Relaxed structures: β-Al0.25In0.25Ga1.5O3/β-Al0.25Ga1.75O3 on β-Al0.75In0.25GaO3(−201)

Each layer is strained to the substrate's lattice, and an alloy is one ordered cell. In a superlattice, the layers' middles were held while the interfaces relaxed.

Bulk beta-Al0.25In0.25Ga1.5O3, strained in its (-201) plane (Al0.25In0.25Ga1.5O3), relaxed in r2SCAN:
{"group": "Pm", "cell": {"a": 5.868, "b": 3.037, "c": 12.3, "beta": 103.2}, "sites": [["Al", "1b", 0.1601, 0.5, 0.8423], ["Ga", "1a", 0.2995, 0, 0.0814], ["Ga", "1a", 0.3408, 0, 0.6651], ["Ga", "1a", 0.7055, 0, 0.902], ["Ga", "1b", 0.1982, 0.5, 0.4166], ["Ga", "1b", 0.8002, 0.5, 0.6065], ["Ga", "1b", 0.8501, 0.5, 0.1482], ["In", "1a", 0.6561, 0, 0.3425], ["O", "1a", 0.0554, 0, 0.1525], ["O", "1a", 0.2344, 0, 0.5036], ["O", "1a", 0.3851, 0, 0.8301], ["O", "1a", 0.6124, 0, 0.1603], ["O", "1a", 0.7635, 0, 0.5204], ["O", "1a", 0.9578, 0, 0.8356], ["O", "1b", 0.1131, 0.5, 0.6829], ["O", "1b", 0.2585, 0.5, 0.9952], ["O", "1b", 0.4125, 0.5, 0.3325], ["O", "1b", 0.5517, 0.5, 0.6734], ["O", "1b", 0.7409, 0.5, 0.9878], ["O", "1b", 0.9041, 0.5, 0.3213]]}

A superlattice of the two layers (6 Al, 39 Ga, 3 In and 72 O atoms), relaxed in r2SCAN:
120
Lattice="14.7882 0 0 0 3.037 0 5.8483 0 28.1943" pbc="T T T"
Ga 12.417 1.518 -0.002
O 5.725 1.518 0.925
O 3.385 0 0.95
O 13.105 0 1.003
O 10.671 1.518 1.01
O 8.221 0 1.207
O 0.878 1.518 1.215
Ga 14.78 0 1.759
Ga 7.353 1.518 1.776
Ga 3.46 0 2.821
Ga 10.782 1.518 2.875
O 2.601 1.518 3.41
O 9.913 0 3.457
O 5.133 0 3.603
O 14.901 0 3.633
O 7.555 1.518 3.644
O 12.46 1.518 3.631
Ga 13.147 0 4.627
Ga 5.805 1.518 4.614
Al 8.485 0 4.657
Ga 1.092 1.518 4.667
O 6.817 0 5.638
O 9.139 1.518 5.605
O 1.776 0 5.661
O 14.127 1.518 5.67
O 11.657 0 5.875
O 4.317 1.518 5.864
Ga 3.441 0 6.426
Ga 10.78 1.518 6.434
Ga 6.907 0 7.504
Ga 14.224 1.518 7.537
O 13.354 0 8.109
O 6.035 1.518 8.066
O 3.554 0 8.288
O 8.58 0 8.263
O 10.995 1.518 8.298
O 15.907 1.518 8.279
Al 11.904 0 9.292
Ga 16.584 0 9.286
Ga 4.536 1.518 9.288
Ga 9.251 1.518 9.277
O 12.552 1.518 10.231
O 5.204 0 10.326
O 10.236 0 10.294
O 2.797 1.518 10.272
O 15.105 0 10.55
O 7.74 1.518 10.497
Ga 14.184 1.518 11.04
Ga 6.88 0 11.09
Ga 3.079 1.518 12.105
Ga 10.262 0 12.165
O 17.028 0 12.677
O 9.397 1.518 12.735
O 7.093 0 12.944
O 4.713 1.518 12.924
O 14.233 1.518 12.896
O 11.894 0 12.973
Ga 5.353 0 13.945
In 15.353 0 13.959
Al 7.999 1.518 13.95
Ga 12.525 1.518 13.999
O 8.616 0 14.929
O 6.349 1.518 14.927
O 13.46 0 15.058
O 3.878 0 15.214
O 11.064 1.518 15.239
O 16.091 1.518 15.162
Ga 10.223 0 15.828
Ga 17.786 1.518 15.777
Ga 6.539 1.518 16.779
Ga 13.654 0 16.914
O 5.691 0 17.355
O 12.808 1.518 17.496
O 8.161 1.518 17.623
O 17.726 1.518 17.626
O 10.505 0 17.679
O 15.301 0 17.714
In 4.033 0 18.698
Ga 8.78 0 18.676
Al 11.41 1.518 18.68
Ga 15.957 1.518 18.713
O 12.031 0 19.673
O 9.764 1.518 19.661
O 16.903 0 19.772
O 7.312 0 19.936
O 4.757 1.518 19.903
O 14.504 1.518 19.981
Ga 6.449 1.518 20.522
Ga 13.653 0 20.557
Ga 9.974 1.518 21.511
Ga 17.086 0 21.633
O 9.124 0 22.094
O 16.25 1.518 22.238
O 13.94 0 22.42
O 6.381 1.518 22.372
O 11.589 1.518 22.373
O 18.733 0 22.456
Ga 12.22 0 23.415
In 7.493 0 23.461
Al 14.849 1.518 23.452
Ga 19.391 1.518 23.451
O 15.48 0 24.405
O 5.574 0 24.513
O 13.187 1.518 24.46
O 10.745 0 24.666
O 8.225 1.518 24.676
O 17.957 1.518 24.744
Ga 17.089 0 25.29
Ga 9.924 1.518 25.31
Ga 13.226 1.518 26.342
Ga 5.816 0 26.369
O 12.345 0 26.933
O 19.759 1.518 26.961
O 14.884 1.518 27.132
O 7.495 0 27.157
O 17.279 0 27.162
O 10.005 1.518 27.171
Ga 8.203 1.518 28.125
Al 10.918 0 28.175
Ga 15.55 0 28.161
